Relaxed point defects in GaTiSbO6 (P42nm)

Each is one defect in a periodic cell, named by the atoms that it adds and removes. Nearby atoms may have rearranged, and its site needn't be the most stable one. Unless it was free, the lattice is the bulk crystal's, which may come from another functional.

One O vacancy (Ga10O59Sb10Ti10, charge +2), loosely relaxed in r2SCAN:
89
Lattice="0 4.6016 9.058 9.2033 4.6016 0 -4.6016 9.2033 0" pbc="T T T"
Ga 4.612 9.208 0.067
O 3.67 12.869 1.409
Sb 2.295 2.288 1.52
O -0.878 3.709 1.518
O 0.903 5.482 1.528
O 5.532 5.507 1.497
Sb -2.303 6.902 1.496
Sb 2.293 6.9 1.518
Sb 6.931 6.922 1.5
O -0.918 8.304 1.507
O -3.722 10.071 1.494
O 0.841 10.084 1.534
O 5.496 10.118 1.548
Sb 2.244 11.437 1.506
O 3.724 3.685 1.565
O 3.688 8.314 1.555
Ti 4.479 13.676 2.785
Ti -0.012 4.625 2.988
Ti 4.654 4.665 2.966
O -1.404 6.005 3.002
O 3.23 6.005 3.011
O 7.869 5.988 2.999
O 1.385 7.798 3.023
O 6.011 7.801 3.006
Ti -0.025 9.148 3.003
Ti 4.61 9.181 3.019
O 3.223 10.63 3.025
O 1.461 12.443 3.015
O 5.978 12.451 3.004
O 1.367 3.145 3.055
O -1.477 10.552 3.063
O 0.919 5.485 4.496
O 5.553 5.526 4.505
Ga 2.316 6.898 4.533
Ga 6.928 6.911 4.517
O -0.907 8.264 4.5
O 3.71 8.315 4.521
O 8.287 8.321 4.492
O 0.852 10.094 4.504
O 5.5 10.102 4.518
Ga 2.264 11.464 4.523
Ga 6.881 11.489 4.515
Ga -2.109 11.696 4.508
O -0.789 12.973 4.51
O 3.844 13.046 4.503
Sb 0.002 4.594 6
O -1.412 6.01 6.049
Sb -0.032 9.174 6.019
Sb 4.606 9.211 6.045
O -1.485 10.559 5.974
O 3.214 10.647 6.039
O -3.228 12.325 5.975
O 1.476 12.437 6.039
O 6.006 12.464 6.027
Sb 0.066 13.853 6.045
O 3.269 15.212 6.035
O 3.236 6.023 6.054
O 1.403 7.803 6.051
O 6.017 7.792 6.064
Sb 4.49 13.691 6.211
O 0.939 5.489 7.486
Ti 2.315 6.912 7.517
O -0.915 8.296 7.539
O 3.69 8.312 7.543
O 8.311 8.298 7.517
O 0.865 10.111 7.516
O 5.505 10.126 7.543
Ti -2.292 11.492 7.516
Ti 6.921 11.49 7.533
O -0.898 12.878 7.485
Ti 2.306 16.145 7.544
Ti 2.243 11.443 7.556
O 0.939 14.709 7.567
O 5.488 14.691 7.56
O 3.654 12.846 7.679
Ga 0.043 4.628 8.97
O 1.406 7.788 9.05
O 5.999 7.792 9.043
Ga 0.001 9.189 9.05
O -1.412 10.603 9.022
O 7.821 10.613 9.025
O -3.196 12.393 9.012
O 6.02 12.409 9.048
Ga -0.028 13.787 9.038
O -1.418 15.198 9.045
Ga 4.592 9.199 9.054
O 3.17 10.575 9.056
O 1.369 12.372 9.052
O 3.191 15.199 9.055

One Ga vacancy (Ga9O60Sb10Ti10, charge -3), loosely relaxed in r2SCAN:
89
Lattice="0 4.6016 9.058 9.2033 4.6016 0 -4.6016 9.2033 0" pbc="T T T"
O 1.414 3.226 0.003
Ga 0.003 4.598 0.001
O -1.369 5.963 0.008
O 5.966 7.844 0
Sb 2.297 2.306 1.522
O -0.891 3.711 1.546
O 3.695 3.718 1.518
O 0.904 5.506 1.533
O 5.472 5.502 1.526
Sb -2.277 6.888 1.512
Sb 2.302 6.903 1.511
Sb 6.88 6.921 1.502
O -0.875 8.311 1.528
O 3.697 8.306 1.523
O 0.903 10.092 1.516
O 5.492 10.099 1.534
Sb 2.299 11.505 1.504
O -3.651 10.16 1.629
O 3.647 12.855 1.623
Ti 4.599 13.807 2.822
O 1.437 3.254 3.041
Ti 0.012 4.59 3.021
Ti 4.598 4.589 3.004
O -1.386 5.992 3.031
O 3.202 6 3.019
O 7.781 6.012 2.998
O 1.398 7.814 3.012
O 5.981 7.817 3.019
Ti 0.001 9.218 3.005
Ti 4.592 9.219 2.994
O -1.339 10.634 3.027
O 3.172 10.557 3.019
O 1.34 12.379 3.017
O 6.019 12.394 3.007
O 0.892 5.511 4.517
O 5.499 5.481 4.497
Ga 2.291 6.915 4.536
Ga 6.917 6.885 4.516
O -0.885 8.317 4.508
O 3.696 8.313 4.502
O 8.318 8.307 4.508
O -3.702 10.107 4.496
O 0.91 10.111 4.515
O 5.483 10.095 4.518
Ga -2.304 11.47 4.549
Ga 2.32 11.529 4.517
Ga 6.876 11.529 4.535
O -0.902 12.919 4.531
O 3.704 12.89 4.492
O -1.41 6.008 6.026
O 3.236 6.048 6.028
O 5.968 7.761 6.012
O 1.425 7.858 6.031
Sb -0.003 9.228 6.045
Sb 4.594 9.178 6.044
O -3.192 12.411 6.042
Sb -0.001 13.822 6.05
Sb 4.615 13.789 5.982
O 3.167 15.158 6.021
Sb 0.001 4.608 6.066
O -1.393 10.607 6.06
O 3.198 10.605 6.05
O 1.394 12.396 6.052
O 6.012 12.403 6.054
O 0.967 5.584 7.408
O 8.229 8.232 7.402
Ti 2.235 6.854 7.539
O -0.876 8.286 7.538
O 3.687 8.311 7.542
O 0.921 10.12 7.549
O 5.515 10.092 7.531
Ti 2.312 11.514 7.517
O -0.916 12.915 7.542
O 3.689 12.896 7.516
O 0.911 14.698 7.54
O 5.477 14.722 7.513
Ti 2.371 16.15 7.515
Ti 6.976 11.436 7.574
Ti -2.384 11.566 7.582
O 5.986 7.78 9.044
Ga 4.605 9.189 9.039
O 3.205 10.615 9.045
O 7.724 10.676 9.033
O -3.129 12.328 9.041
O 1.407 12.402 9.046
Ga -0.001 13.822 9.04
Ga 4.6 13.815 9.028
O 3.188 15.185 9.046
O -1.39 15.23 9.055

One Ti vacancy (Ga10O60Sb10Ti9, charge -4), loosely relaxed in r2SCAN:
89
Lattice="0 4.6016 9.058 9.2033 4.6016 0 -4.6016 9.2033 0" pbc="T T T"
Ga 0.001 4.635 0
O -1.412 6.021 0.026
O 6.011 7.784 0.004
Ga 4.591 13.813 0.134
O -3.664 10.143 1.419
O 3.655 12.869 1.412
Sb 2.25 2.26 1.511
O -0.875 3.712 1.5
O 3.666 3.689 1.518
O 0.914 5.505 1.521
O 5.46 5.479 1.502
Sb 2.308 6.902 1.51
Sb 6.93 6.865 1.547
O -0.855 8.327 1.51
O 3.699 8.306 1.493
O 0.931 10.113 1.508
O 5.477 10.096 1.477
Sb 2.341 11.545 1.484
Sb -2.324 6.945 1.556
O 1.422 3.235 3.021
Ti -0.007 4.564 3.007
Ti 4.615 4.569 2.982
O -1.34 5.947 2.998
O 3.207 5.992 3.01
O 7.744 6.045 3.04
O 1.403 7.816 3.007
O 5.946 7.859 2.986
Ti -0.003 9.24 2.985
Ti 4.61 9.243 2.966
O -1.342 10.62 3.008
O 3.18 10.571 2.994
O 1.345 12.387 2.998
O 6.063 12.364 3.046
O 0.908 5.507 4.531
O 5.451 5.472 4.52
Ga -2.307 6.938 4.492
Ga 2.299 6.907 4.519
Ga 6.915 6.869 4.485
O -0.845 8.328 4.525
O 3.692 8.3 4.505
O 8.326 8.327 4.541
O 0.931 10.12 4.52
O 5.49 10.087 4.517
Ga -2.322 11.477 4.545
Ga 2.335 11.532 4.515
O -0.927 12.889 4.521
O -3.607 10.185 4.617
O 3.622 12.82 4.613
Sb 4.608 13.803 5.868
O -1.399 6.022 6.039
O 3.181 6.004 6.047
O 6.005 7.785 6.011
Sb 4.605 9.177 6.022
Sb -0.04 13.785 6.046
O 3.182 15.22 6.045
Sb 0.006 4.629 6.069
O 1.415 7.81 6.052
Sb 0.034 9.229 6.05
O 3.174 10.545 6.085
O -1.336 10.644 6.099
O 1.348 12.37 6.088
O 6.031 12.386 6.057
O -3.171 12.46 6.11
O -0.902 8.314 7.542
O 3.702 8.284 7.523
O 8.287 8.307 7.54
O 5.508 10.095 7.528
Ti -2.344 11.477 7.545
Ti 2.344 11.537 7.501
Ti 6.889 11.52 7.525
O 3.718 12.884 7.497
O 0.906 14.7 7.512
O 5.51 14.691 7.508
Ti 2.334 16.092 7.51
O 0.895 5.539 7.562
Ti 2.289 6.896 7.56
O 0.92 10.117 7.565
O -0.917 12.91 7.571
O 5.949 7.758 8.996
O 1.436 7.857 9.009
Ga 4.587 9.169 9.041
O 3.206 10.603 9.041
O 7.774 10.622 9.022
O -3.186 12.388 9.035
O 1.423 12.406 9.04
Ga 0.025 13.824 9.041
Ga 4.605 13.786 8.995
O -1.351 15.247 9.012
O 3.17 15.156 8.982

One Ti vacancy (Ga10O60Sb10Ti9, charge -3, atomic moments summing to 0.8 μB), loosely relaxed in r2SCAN:
89
Lattice="0 4.6016 9.058 9.2033 4.6016 0 -4.6016 9.2033 0" pbc="T T T"
Ga -0.001 4.63 0
O -1.412 6.018 0.02
O 6.01 7.787 0.003
Ga 4.592 13.81 0.118
O -3.666 10.131 1.443
O 3.665 12.876 1.439
Sb 2.254 2.264 1.512
O -0.882 3.711 1.512
O 3.669 3.694 1.516
O 0.908 5.506 1.522
O 5.471 5.481 1.511
Sb -2.328 6.944 1.541
Sb 2.308 6.901 1.506
Sb 6.931 6.865 1.535
O -0.869 8.326 1.519
O 3.703 8.306 1.498
O 0.93 10.112 1.508
O 5.482 10.098 1.493
Sb 2.342 11.546 1.49
O 1.419 3.237 3.022
Ti -0.002 4.577 3.006
Ti 4.608 4.57 2.985
O -1.358 5.968 3.001
O 3.207 5.995 3.01
O 7.769 6.027 3.034
O 1.404 7.816 3.007
O 5.962 7.84 2.993
Ti 0.003 9.239 2.987
Ti 4.605 9.23 2.972
O -1.343 10.623 3.01
O 3.183 10.568 2.999
O 1.348 12.385 3.002
O 6.037 12.384 3.043
O 0.903 5.507 4.528
O 5.463 5.479 4.514
Ga -2.302 6.931 4.502
Ga 2.3 6.906 4.521
Ga 6.914 6.876 4.496
O -0.855 8.324 4.519
O 3.698 8.301 4.507
O 8.318 8.326 4.531
O 0.926 10.112 4.521
O 5.497 10.088 4.512
Ga -2.313 11.483 4.538
Ga 2.325 11.52 4.515
O -0.921 12.895 4.522
O -3.621 10.171 4.586
O 3.629 12.836 4.584
Sb 4.608 13.804 5.886
O -1.399 6.02 6.044
O 3.185 6.005 6.046
O 6.007 7.788 6.019
Sb 0.025 9.221 6.049
Sb 4.608 9.182 6.027
Sb -0.028 13.792 6.043
O 3.189 15.217 6.044
Sb 0.003 4.621 6.063
O 1.41 7.805 6.051
O -1.348 10.637 6.087
O 3.182 10.559 6.075
O -3.178 12.445 6.094
O 1.363 12.376 6.077
O 6.023 12.388 6.053
O -0.907 8.313 7.542
O 3.698 8.288 7.525
O 8.29 8.305 7.542
O 5.509 10.1 7.531
Ti -2.335 11.479 7.54
Ti 2.338 11.531 7.505
Ti 6.89 11.518 7.528
O 3.716 12.889 7.497
O 0.909 14.702 7.517
O 5.511 14.691 7.506
Ti 2.33 16.097 7.516
O 0.897 5.528 7.561
Ti 2.289 6.896 7.555
O 0.918 10.116 7.559
O -0.914 12.908 7.562
O 1.426 7.846 9.014
O 5.959 7.765 9.003
Ga 4.589 9.176 9.042
O 3.208 10.606 9.04
O 7.782 10.62 9.021
O -3.192 12.391 9.03
O 1.418 12.406 9.041
Ga 0.021 13.82 9.043
Ga 4.606 13.789 9.003
O -1.361 15.241 9.018
O 3.177 15.166 8.994

One Sb vacancy (Ga10O60Sb9Ti10, charge -5), loosely relaxed in r2SCAN:
89
Lattice="0 4.6016 9.058 9.2033 4.6016 0 -4.6016 9.2033 0" pbc="T T T"
O 3.182 5.933 0.011
O -1.355 6.045 0.038
O 1.365 7.767 0.011
O 6.009 7.799 0.013
O -3.163 7.86 0.018
Ga 4.584 13.821 0.072
Sb 2.264 2.271 1.509
O -0.882 3.712 1.517
O 3.669 3.696 1.518
O 0.9 5.5 1.535
O 5.481 5.49 1.536
Sb -2.304 6.933 1.514
Sb 2.309 6.891 1.484
Sb 6.935 6.869 1.495
O -0.885 8.336 1.547
O 3.719 8.281 1.512
O -3.706 10.114 1.531
O 0.92 10.097 1.491
O 5.5 10.107 1.527
Sb 2.319 11.554 1.46
O 3.712 12.902 1.53
O 3.164 10.539 2.95
O 1.424 3.265 2.992
Ti -0.003 4.593 3.003
Ti 4.591 4.571 2.988
O -1.375 6 3.006
O 3.196 5.988 3.007
O 7.779 6.016 3.028
O 1.41 7.81 2.997
O 5.995 7.809 2.982
Ti 0.031 9.245 2.984
Ti 4.598 9.216 2.957
O -1.32 10.641 2.986
O 1.323 12.37 2.976
O 6.04 12.393 3.032
Ti 4.605 13.801 3.305
O -3.619 10.179 4.386
O 3.627 12.818 4.383
O 0.904 5.508 4.516
O 5.452 5.483 4.505
Ga -2.287 6.919 4.533
Ga 2.302 6.905 4.512
Ga 6.887 6.894 4.518
O -0.844 8.324 4.507
O 3.698 8.297 4.496
O 8.316 8.326 4.498
O 0.928 10.101 4.51
O 5.491 10.088 4.478
Ga -2.327 11.481 4.533
Ga 2.333 11.517 4.504
O -0.924 12.905 4.51
O -1.375 5.978 6.026
O 3.194 6.005 6.04
O 1.403 7.797 6.043
O 5.984 7.832 6.009
Sb 4.607 9.205 6.022
O -1.364 10.64 6.039
O 3.185 10.56 6.021
O 6.082 12.332 6.03
O -3.186 12.443 6.044
O 1.378 12.376 6.026
O 3.129 15.283 6.016
Sb -0.001 4.601 6.059
Sb 0.009 9.234 6.057
Sb -0.01 13.772 6.053
Ti 6.781 11.623 7.439
Ti 2.428 15.992 7.423
Ti 2.298 6.897 7.527
O -0.907 8.315 7.546
O 3.685 8.281 7.521
O 0.923 10.094 7.547
O 5.475 10.111 7.542
Ti -2.42 11.399 7.524
Ti 2.427 11.61 7.496
O 0.909 14.701 7.53
O 0.917 5.524 7.556
O 8.328 8.298 7.566
O -0.911 12.92 7.553
O 3.641 12.812 7.698
O 5.588 14.774 7.708
O 1.407 7.808 9.034
O 5.977 7.806 9.037
Ga 0.013 9.243 9.038
Ga 4.609 9.17 9.043
O 7.803 10.598 9.048
Ga 0.004 13.787 9.033
Ga 4.607 13.796 8.963
O -1.392 15.222 9.037
O 3.204 15.189 9.034

One Sb vacancy (Ga10O60Sb9Ti10, charge -4, atomic moments summing to 0.8 μB), loosely relaxed in r2SCAN:
89
Lattice="0 4.6016 9.058 9.2033 4.6016 0 -4.6016 9.2033 0" pbc="T T T"
Ga 9.183 4.62 0.044
O 3.186 5.938 0.018
O -1.358 6.038 0.036
O 1.365 7.769 0.019
O 6.004 7.802 0.009
O -3.169 7.858 0.019
Sb 2.276 2.278 1.519
O -0.881 3.711 1.521
O 3.684 3.691 1.536
O 0.907 5.49 1.541
O 5.49 5.497 1.537
Sb -2.309 6.925 1.511
Sb 2.309 6.891 1.495
Sb 6.94 6.872 1.485
O -0.896 8.329 1.546
O 3.706 8.296 1.525
O -3.705 10.11 1.523
O 0.905 10.103 1.514
O 5.497 10.109 1.533
Sb 2.306 11.551 1.474
O 3.715 12.906 1.521
O 1.411 3.235 3.014
Ti -0.01 4.599 3.004
Ti 4.605 4.6 2.99
O -1.38 6.003 3.006
O 3.202 5.992 3.013
O 7.794 6.008 3.02
O 1.401 7.805 3.004
O 6.001 7.807 2.979
Ti 0.018 9.211 2.989
Ti 4.609 9.206 2.963
O -1.36 10.619 3.013
O 3.178 10.576 2.978
O 1.354 12.391 3.002
O 6.024 12.403 3.027
Ti 4.606 13.799 3.18
O -3.617 10.175 4.336
O 3.637 12.813 4.329
O 0.91 5.503 4.514
O 5.467 5.492 4.508
Ga -2.287 6.904 4.532
Ga 2.303 6.905 4.519
Ga 6.89 6.904 4.515
O -0.86 8.315 4.511
O 3.695 8.302 4.497
O 8.318 8.324 4.497
O 0.904 10.088 4.512
O 5.489 10.087 4.48
Ga -2.278 11.537 4.547
Ga 2.282 11.47 4.52
O -0.9 12.92 4.515
O -1.378 5.979 6.026
O 3.203 6.01 6.043
O 1.4 7.795 6.045
O 5.986 7.829 6.012
Sb 4.604 9.203 6.026
O -1.386 10.627 6.031
O 3.192 10.578 6.015
O 6.073 12.335 6.018
O -3.193 12.426 6.031
O 1.401 12.389 6.017
O 3.139 15.276 6.004
Sb 0.001 4.603 6.055
Sb -0.002 9.223 6.061
Sb 0.005 13.784 6.06
Ti 6.778 11.62 7.436
Ti 2.432 15.993 7.419
O 0.925 5.519 7.548
Ti 2.3 6.898 7.524
O 3.681 8.287 7.527
O 0.913 10.095 7.545
O 5.471 10.116 7.541
Ti -2.422 11.396 7.533
Ti 2.428 11.609 7.51
O -0.902 12.918 7.55
O 0.921 14.703 7.539
O -0.915 8.313 7.55
O 8.331 8.289 7.554
O 3.638 12.818 7.699
O 5.58 14.777 7.705
O 1.412 7.803 9.045
O 5.98 7.809 9.046
Ga 0.014 9.239 9.039
Ga 4.614 9.172 9.046
O 7.807 10.596 9.046
Ga 0.003 13.785 9.036
Ga 4.604 13.8 8.966
O -1.392 15.222 9.046
O 3.198 15.195 9.044

One interstitial O atom (Ga10O61Sb10Ti10, charge -2), loosely relaxed in r2SCAN:
91
Lattice="0 4.6016 9.058 9.2033 4.6016 0 -4.6016 9.2033 0" pbc="T T T"
Ga -0.04 4.591 0.007
O 3.144 5.942 0.017
Ga 4.597 9.205 0.014
O 3.203 10.615 0.01
O 4.035 3.397 1.327
O -3.621 10 1.368
Sb 2.297 2.352 1.535
O -0.884 3.646 1.527
O 5.42 5.48 1.516
O 0.726 5.64 1.485
Sb 2.253 6.907 1.515
Sb 6.843 6.856 1.52
O -0.881 8.314 1.52
O 3.668 8.32 1.504
O 0.913 10.111 1.51
O 5.49 10.085 1.543
Sb 2.301 11.587 1.534
O 3.737 12.939 1.549
Sb -2.259 6.865 1.557
O 2.258 4.101 2.543
Ti 4.255 4.492 2.922
Ti 0.263 4.369 2.966
O -1.383 5.947 3.036
O 7.73 5.929 3.02
O 3.308 6.191 3.036
O 1.381 7.825 3.034
O 5.967 7.793 3.017
Ti 0.025 9.236 2.983
Ti 4.569 9.205 2.989
O -1.38 10.612 3.025
O 3.191 10.597 3.008
O 1.345 12.411 3.04
O 6.027 12.441 3.01
Ti 4.744 14.06 2.999
O 0.892 2.434 3.101
O 0.956 5.426 4.498
O 5.427 5.46 4.497
Ga 6.84 6.849 4.525
Ga -2.288 6.876 4.496
Ga 2.29 6.92 4.545
O -0.901 8.312 4.511
O 3.677 8.331 4.535
O 8.303 8.277 4.501
O 0.904 10.096 4.528
O 5.486 10.085 4.509
Ga 2.303 11.556 4.508
O 3.713 12.902 4.498
Ga -2.321 11.401 4.573
O -0.948 12.844 4.581
O -3.605 9.918 4.669
Sb -0.012 4.574 5.999
O -1.392 5.99 6.045
Sb 0 9.174 6.033
Sb 4.603 9.19 6.031
Sb 0.006 13.794 6.027
O 3.191 15.152 6.044
O 3.185 5.996 6.062
O 1.383 7.769 6.055
O 6.008 7.78 6.055
O -1.384 10.575 6.095
O 3.201 10.612 6.06
O 5.991 12.307 6.086
O -3.215 12.352 6.055
O 1.408 12.384 6.079
Sb 4.559 13.689 6.071
O 0.893 5.471 7.516
O -0.908 8.266 7.544
O 3.693 8.284 7.526
O 8.322 8.257 7.51
O 0.899 10.075 7.545
O 5.504 10.093 7.534
Ti 2.281 11.442 7.539
Ti -2.335 11.485 7.547
Ti 6.925 11.475 7.535
O -0.919 12.889 7.536
O 0.899 14.705 7.547
O 5.48 14.663 7.54
Ti 2.335 16.056 7.53
Ti 2.307 6.849 7.555
O 3.673 12.847 7.597
O 1.399 7.807 9.038
O 6.126 7.839 8.979
Ga 4.654 9.183 9.026
O -1.441 10.563 9.036
O 1.396 12.405 9.028
O 6.001 12.389 9.047
Ga -0.01 13.802 9.048
O -1.442 15.174 9.021
Ga 4.584 18.332 9.038
O 7.772 10.57 9.05
O -3.189 12.324 9.051

One interstitial O atom (Ga10O61Sb10Ti10, charge -1, atomic moments summing to 0.9 μB), loosely relaxed in r2SCAN:
91
Lattice="0 4.6016 9.058 9.2033 4.6016 0 -4.6016 9.2033 0" pbc="T T T"
O 3.159 5.957 0.006
O -3.187 7.754 0.01
Ga 4.606 9.189 0.005
O 3.198 10.584 0
O 3.975 3.484 1.362
Sb 2.284 2.334 1.516
O -0.866 3.664 1.523
O 5.478 5.474 1.528
O 0.703 5.708 1.453
Sb -2.257 6.845 1.538
Sb 2.26 6.927 1.494
Sb 6.897 6.858 1.53
O -0.896 8.303 1.521
O 3.688 8.309 1.506
O -3.676 10.055 1.481
O 0.882 10.095 1.508
O 5.5 10.075 1.535
Sb 2.288 11.515 1.517
O 3.722 12.887 1.546
O 2.096 4.1 2.505
Ti 4.389 4.493 2.94
Ti 0.16 4.508 2.976
O -1.376 5.947 3.036
O 7.815 5.955 3.028
O 3.271 6.11 2.995
O 1.391 7.832 3.028
O 5.988 7.786 3.012
Ti -0.003 9.209 2.988
Ti 4.597 9.182 2.989
O -1.403 10.632 3.018
O 3.189 10.57 3.006
O 1.365 12.389 3.027
O 6.013 12.377 3.009
Ti 4.647 13.801 3
O 0.954 2.703 3.26
O 0.934 5.454 4.519
O 5.464 5.455 4.483
Ga 2.303 6.904 4.528
Ga 6.88 6.861 4.521
O -0.911 8.304 4.508
O 3.699 8.3 4.52
O 8.24 8.333 4.532
O 0.88 10.09 4.52
O 5.49 10.074 4.515
Ga 2.287 11.502 4.512
Ga 6.918 11.455 4.518
O 3.702 12.86 4.508
O -3.647 9.927 4.58
Ga -2.308 11.398 4.597
O -0.935 12.862 4.552
Sb -0.018 4.571 6.022
O 3.198 5.994 6.046
O 1.397 7.774 6.048
Sb -0.001 9.168 6.039
Sb 4.602 9.176 6.036
O 3.191 10.585 6.047
Sb 0.016 13.795 6.023
O 3.2 15.154 6.043
O -1.385 6.004 6.062
O 6.003 7.765 6.06
O -1.396 10.569 6.091
O 6.001 12.33 6.072
O -3.221 12.353 6.071
O 1.409 12.38 6.064
Sb 4.581 13.721 6.057
O 0.909 5.471 7.527
Ti 2.317 6.856 7.534
O -0.905 8.27 7.547
O 3.699 8.276 7.536
O 8.317 8.262 7.539
O 0.903 10.083 7.538
O 5.511 10.094 7.53
Ti -2.334 11.497 7.548
Ti 2.293 11.452 7.527
Ti 6.917 11.489 7.539
O -0.919 12.889 7.527
O 0.896 14.707 7.54
O 5.49 14.67 7.541
Ti 2.327 16.07 7.525
O 3.699 12.842 7.57
O 1.397 7.798 9.027
O 6.099 7.81 8.999
Ga 4.664 9.201 9.028
O -1.447 10.561 9.023
O 1.413 12.43 9.005
Ga -0.019 13.798 9.036
O -1.448 15.172 9.035
Ga 4.61 18.369 9.05
Ga -0.018 9.2 9.055
O 7.795 10.566 9.052
O 6.017 12.376 9.057

One interstitial Ga atom (Ga11O60Sb10Ti10, charge +3), loosely relaxed in r2SCAN:
91
Lattice="0 4.6016 9.058 9.2033 4.6016 0 -4.6016 9.2033 0" pbc="T T T"
O 1.451 3.145 0.009
O 7.781 6.019 0.002
O 0.917 5.523 1.438
Sb -2.277 6.883 1.441
O 3.722 12.86 1.436
Sb 2.432 2.252 1.47
O 3.772 3.671 1.507
O 5.463 5.517 1.506
Sb 2.378 6.929 1.474
Sb 6.81 6.93 1.469
O -0.881 8.263 1.518
O 3.74 8.336 1.529
O 0.892 10.057 1.534
O 5.517 10.12 1.508
Sb 2.251 11.465 1.483
O -0.772 3.567 1.688
O -3.795 10.215 1.688
O 1.547 3.273 3.016
Ti 4.618 4.595 2.985
Ti 0.109 4.968 2.983
O 7.691 5.907 3.012
O -1.389 6.016 3.004
O 3.195 5.96 2.993
O 1.389 7.725 2.999
O 6.002 7.838 3.011
Ti 0.02 9.126 3.004
Ti 4.616 9.263 3
O -1.366 10.551 3.015
O 3.246 10.659 2.996
O 1.44 12.429 3.001
O 6.032 12.364 3.001
Ti 4.539 13.416 2.976
Ga 0.016 2.29 3.204
O 8.411 8.207 4.42
O -3.771 10.179 4.419
O 5.457 5.503 4.511
Ga 2.392 6.919 4.519
O -0.874 8.263 4.521
O 3.742 8.321 4.492
O 0.898 10.058 4.498
O 5.514 10.128 4.513
Ga 2.254 11.456 4.523
O -0.823 12.883 4.512
O 3.736 12.861 4.549
O 0.906 5.524 4.558
Ga -2.283 6.898 4.569
Ga 6.72 6.92 4.561
Ga -2.087 11.469 4.564
O -1.404 5.933 6.035
O 3.209 5.975 6.044
O 1.452 7.78 6.029
Sb 4.6 9.225 6.041
O 3.194 10.6 6.031
O -3.141 12.378 6.01
O 1.422 12.389 6.036
O 6.044 12.466 6.045
O 3.181 15.227 5.998
Sb 0.028 4.545 6.054
O 6.016 7.841 6.069
Sb 0.04 9.163 6.051
O -1.389 10.539 6.072
Sb 0.021 13.79 6.051
Sb 4.602 13.844 6.051
O 0.908 5.504 7.538
Ti 2.322 6.897 7.498
O -0.845 8.226 7.547
O 3.704 8.288 7.532
O 8.327 8.265 7.542
O 0.939 10.077 7.543
O 5.511 10.137 7.534
Ti -2.279 11.505 7.524
Ti 2.314 11.494 7.512
Ti 6.922 11.485 7.497
O -0.876 12.855 7.535
O 3.705 12.911 7.524
O 0.928 14.701 7.535
O 5.488 14.767 7.532
Ti 2.316 16.084 7.531
Ga 0.004 4.656 9.042
O 6.012 7.8 9.028
Ga 0.042 9.124 9.039
Ga 4.614 9.198 9.029
O -1.397 10.526 9.03
O 3.229 10.605 9.026
O -3.161 12.448 9.037
O 1.441 12.401 9.034
O 6.033 12.463 9.011
Ga 0.034 13.762 9.041
Ga 4.6 13.822 9.033
O -1.383 15.129 9.017
O 3.182 15.192 9.038

One interstitial Ga atom (Ga11O60Sb10Ti10, charge +1), loosely relaxed in r2SCAN:
91
Lattice="0 4.6016 9.058 9.2033 4.6016 0 -4.6016 9.2033 0" pbc="T T T"
Ga 4.648 4.643 0.006
Ga 4.532 13.396 0.027
O -0.737 3.521 1.353
O -3.956 10.109 1.351
O 3.828 3.767 1.535
O 5.479 5.551 1.523
Sb -2.266 6.889 1.537
Sb 2.362 6.9 1.518
Sb 6.819 6.927 1.541
O -0.884 8.304 1.524
O 3.76 8.3 1.5
O 0.827 10.105 1.507
O 5.486 10.134 1.513
Sb 2.234 11.469 1.52
Sb 2.54 2.228 1.592
O 0.936 5.509 1.569
O 3.658 12.803 1.568
Ti 0.097 4.509 3.046
Ti 4.606 4.587 3.034
O -1.395 5.918 2.99
O 3.222 5.987 3.029
O 7.796 6.03 3.007
O 1.453 7.819 2.999
O -3.161 7.87 2.993
O 6.045 7.892 3.03
Ti 0.026 9.173 3.044
Ti 4.579 9.241 2.981
O 3.164 10.546 3.006
O 1.384 12.386 3.037
Ti 4.598 13.854 2.979
O 1.433 3.221 3.121
O -1.317 10.512 3.244
O 0.882 5.511 4.533
O 5.529 5.52 4.517
Ga -2.258 6.876 4.487
Ga 2.316 6.905 4.508
Ga 6.906 6.925 4.532
O -0.832 8.207 4.542
O 3.746 8.308 4.494
O -3.735 10.145 4.506
O 0.951 10.056 4.549
O 5.5 10.153 4.494
Ga 2.315 11.496 4.519
O -0.868 12.875 4.535
O 3.71 12.908 4.487
O 8.323 8.311 4.55
Ga -2.289 11.494 4.601
O 3.227 5.968 5.986
O 1.461 7.763 6.023
Sb 0.062 9.131 6.042
Sb 4.625 9.223 5.994
O 3.226 10.612 6.047
O 1.466 12.419 6.04
O 6.018 12.463 5.996
Sb 0.038 13.789 6.023
Sb 4.565 13.844 6.007
O 3.171 15.215 6.043
Sb -0.014 4.639 6.065
O -1.438 6.014 6.089
O 6.018 7.83 6.056
O -1.412 10.488 6.104
O -3.165 12.46 6.115
Ti 2.539 6.92 7.497
O 8.297 8.243 7.512
O 3.789 8.329 7.528
O 0.917 10.163 7.488
O 5.481 10.166 7.52
Ti -2.261 11.48 7.499
Ti 2.35 11.527 7.504
Ti 6.716 11.57 7.453
O -0.837 12.817 7.509
O 3.733 12.896 7.532
O 0.955 14.666 7.53
O 5.493 14.729 7.518
Ti 2.248 16.074 7.522
O -0.796 8.186 7.637
O 0.813 5.568 7.654
O -1.284 15.136 8.812
O 1.519 7.926 8.889
Ga 0.06 6.835 8.963
O 6.018 7.819 9.032
O 7.662 10.531 9.029
O 3.209 10.595 9.031
O -3.144 12.34 9.044
O 6.022 12.453 9.033
Ga 0.028 13.721 9.038
Ga 4.6 13.862 9.038
O 3.172 15.209 9.044
Ga 0.113 9.485 9.055
O -1.394 10.6 9.057
O 1.437 12.371 9.052
